Relaxed point defects in Sc2Si2Al2C5 (R-3m)

Each is one defect in a periodic cell, named by the atoms that it adds and removes. Nearby atoms may have rearranged, and its site needn't be the most stable one. Unless it was free, the lattice is the bulk crystal's, which may come from another functional.

One Al vacancy (Al23C60Sc24Si24), relaxed in r2SCAN:
131
Lattice="-9.8016 -5.659 0 19.6033 0 0 0 3.7727 13.4774" pbc="T T T"
C -1.639 -2.831 0.003
C 1.639 -2.831 0.003
C 6.53 -0.002 0.004
C 9.802 -0.002 0.015
C 13.073 -0.002 0.004
Sc -6.534 -3.772 1.242
Sc 6.534 -3.772 1.242
Sc 9.802 -3.773 1.235
Sc -1.633 -0.939 1.238
Sc 1.633 -0.939 1.238
Sc -3.268 -3.771 1.257
Sc 0 -3.773 1.26
Sc 3.268 -3.771 1.257
Sc 4.897 -0.943 1.253
Sc 8.167 -0.947 1.257
Sc 11.436 -0.947 1.257
Sc 14.706 -0.943 1.253
C -8.166 -4.713 2.945
C 8.166 -4.713 2.945
C 0 -1.886 2.948
C -4.914 -4.724 3.01
C -1.636 -4.7 3.012
C 1.636 -4.7 3.012
C 4.914 -4.724 3.01
C -3.268 -1.884 2.993
C 3.268 -1.884 2.993
C 6.548 -1.892 3.01
C 9.802 -1.887 2.993
C 13.055 -1.892 3.01
Si 0 0.002 3.528
Si -4.911 -2.834 3.641
Si -1.626 -2.806 3.63
Si 1.626 -2.806 3.63
Si 4.911 -2.834 3.641
Si 8.182 -2.848 3.63
Si 11.421 -2.848 3.63
Si 3.245 -0.002 3.63
Si 6.534 0 3.649
Si 9.802 0.009 3.642
Si 13.069 0 3.649
Si 16.359 -0.002 3.63
C 8.227 -2.922 5.489
C 11.377 -2.922 5.489
C -4.919 -2.84 5.492
C 4.919 -2.84 5.492
C -1.583 -2.731 5.49
C 1.583 -2.731 5.49
C 3.157 -0.004 5.489
C 6.534 0 5.504
C 9.802 0.021 5.492
C 13.069 0 5.504
C 16.446 -0.004 5.489
Al -3.283 -1.894 5.808
Al 3.283 -1.894 5.808
Al 6.583 -1.921 5.813
Al 9.802 -1.869 5.809
Al 13.02 -1.921 5.813
Al 0 -1.662 5.839
Al 1.44 0.832 5.84
Al 18.163 0.832 5.84
Al 4.846 0.919 5.813
Al 14.757 0.919 5.813
Al 8.174 1.003 5.811
Al 11.43 1.003 5.811
C 0 0 7.579
Al -8.228 -2.911 7.688
Al 8.228 -2.911 7.688
Al -4.916 -2.838 7.67
Al 4.916 -2.838 7.67
Al -1.593 -2.736 7.686
Al 1.593 -2.736 7.686
Al -3.167 -0.011 7.687
Al 3.167 -0.011 7.687
Al 6.534 0 7.672
Al 9.802 0.019 7.67
Al 13.069 0 7.672
C -6.585 -1.927 7.978
C -3.279 -1.893 7.986
C 3.279 -1.893 7.986
C 6.585 -1.927 7.978
C 9.802 -1.872 7.986
C 0 -1.56 7.981
C -1.351 0.78 7.981
C 1.351 0.78 7.981
C 4.84 0.92 7.978
C 14.763 0.92 7.978
C 8.178 1.008 7.978
C 11.426 1.008 7.978
Si -6.548 -1.901 9.833
Si -3.272 -1.889 9.836
Si 3.272 -1.889 9.836
Si 6.548 -1.901 9.833
Si 9.802 -1.881 9.836
Si 4.881 0.937 9.833
Si 14.722 0.937 9.833
Si 8.172 0.965 9.832
Si 11.431 0.965 9.832
Si 0 -1.815 9.875
Si -1.573 0.907 9.875
Si 1.573 0.907 9.875
C -3.245 0 10.463
C 3.245 0 10.463
C 6.534 0 10.455
C 9.802 0.008 10.472
C 13.069 0 10.455
C 1.624 2.809 10.462
C 4.895 2.825 10.473
C 8.18 2.849 10.464
C 11.423 2.849 10.464
C 14.708 2.825 10.473
C 17.979 2.809 10.462
C 0 -0.001 10.581
Sc -4.902 -0.948 12.22
Sc -1.633 -0.943 12.241
Sc 1.633 -0.943 12.241
Sc 4.902 -0.948 12.22
Sc 8.168 -0.936 12.211
Sc 11.436 -0.936 12.211
Sc 0 1.882 12.232
Sc 3.266 1.884 12.221
Sc 6.528 1.888 12.22
Sc 9.802 1.891 12.221
Sc 13.075 1.888 12.22
Sc 16.338 1.884 12.221
C -6.531 -1.886 13.462
C 6.531 -1.886 13.462
C 9.802 -1.881 13.461
C -4.902 0.942 13.473
C 4.902 0.942 13.473
C 8.165 0.948 13.462
C 11.438 0.948 13.462
